Relaxed crystal structures

Sc3AsSe (P21/m), relaxed in r2SCAN:
{"group": "P2_1/m", "cell": {"a": 7.59, "b": 3.739, "c": 7.709, "beta": 94.7}, "sites": [["Sc", "2e", 0.1115, 0.25, 0.3719], ["Sc", "2e", 0.62, 0.25, 0.3449], ["Sc", "2e", 0.8422, 0.25, 0.9902], ["As", "2e", 0.1364, 0.25, 0.7425], ["Se", "2e", 0.6386, 0.25, 0.6909]]}

Sc3AsSe (R3m), relaxed in r2SCAN:
{"group": "R3m", "cell": {"a": 3.745, "c": 27.38}, "sites": [["Sc", "3a", 0, 0, 0], ["Sc", "3a", 0, 0, 0.7812], ["Sc", "3a", 0, 0, 0.2093], ["As", "3a", 0, 0, 0.3899], ["Se", "3a", 0, 0, 0.6042]]}

Sc3TeSe (P21/m), relaxed in r2SCAN:
{"group": "P2_1/m", "cell": {"a": 7.654, "b": 3.814, "c": 8.144, "beta": 94.26}, "sites": [["Sc", "2e", 0.1249, 0.25, 0.3819], ["Sc", "2e", 0.6092, 0.25, 0.3691], ["Sc", "2e", 0.8371, 0.25, 0.9757], ["Te", "2e", 0.144, 0.25, 0.752], ["Se", "2e", 0.6386, 0.25, 0.6979]]}

Sc3TeSe (P63mc), relaxed in r2SCAN:
{"group": "P6_3mc", "cell": {"a": 3.8, "c": 19.04}, "sites": [["Sc", "2b", "1/3", "2/3", 0], ["Sc", "2a", 0, 0, 0.1655], ["Sc", "2a", 0, 0, 0.3698], ["Te", "2b", "1/3", "2/3", 0.2663], ["Se", "2b", "1/3", "2/3", 0.5843]]}
